Crystal record: Sr2PdI (P21/m)

Sr2PdI was derived from Sr2PtI (P21/m; itself a constructed crystal) by replacing Pt by Pd.

How was it computed?
VASP relaxed the cell in PBEsol, with PBE PAW potentials (Sr_sv, Pd, I), a 450 eV cutoff, Gaussian smearing of 0.1 eV. That geometry also served for the hybrid HSE06 (VASP). A copy was also relaxed with the machine-learned potential PET-OMat-S.

Computing times, on virtual CPUs of a shared Intel Xeon server
Method | k-points | One run
PBEsol (VASP) | 6×9×4 | 94 s on 8 CPUs
r2SCAN (VASP) | 6×9×4 | 6.3 min on 6 CPUs
MS1 (VASP) | 6×9×4 | 9.3 min on 4 CPUs
HSE06 (VASP) | 6×8×4 | 46 min on 16 CPUs
PET-OMat-S | n/a | under 1 s on 1 CPU
One run is the wall time to compute the 8-atom cell from scratch, at fixed geometry with those k-points, plus any analysis of its bands, orbitals and charges, which differs between methods. HSE06 (VASP) takes its exact exchange from every second k-point along each axis.

The formation energy's elemental references include the I2 molecule. HSE06 tends to make a metal's bands too wide and its moments too large, so a GGA is often nearer to measurement. The density of states is a broadened average over interpolated bands, and can be 20% or more from the value at the Fermi level itself.

What does the calculation predict?
Formation energy (eV/atom): PBEsol gives −1.030, PET-OMat-S gives −1.026
Volume per atom (Å³): PBEsol gives 32.25, PET-OMat-S gives 34.45
Bulk modulus (GPa): PET-OMat-S gives 25
Density of states at E_F (states/eV per atom): PBEsol gives 0.41, HSE06 gives 0.27

It has no band gap in PBEsol. It has none in HSE06 either.

What is known of its stability?
At 0 K, PET-OMat-S finds no imaginary vibration in a supercell of 32 atoms.

Where are the atoms?
The crystal is monoclinic (P21/m). Its primitive cell in extended XYZ format, in Å:
8
Lattice="6.348 0 -0.0204 0 4.4711 0 -1.6137 0 9.0957" pbc="T T T"
Sr 0.915 3.353 1.244
Sr 3.819 1.118 7.831
Sr 0.758 3.353 6.653
Sr 3.977 1.118 2.423
I 3.949 3.353 5.143
I 0.785 1.118 3.933
Pd 3.997 3.353 0.331
Pd 0.738 1.118 8.744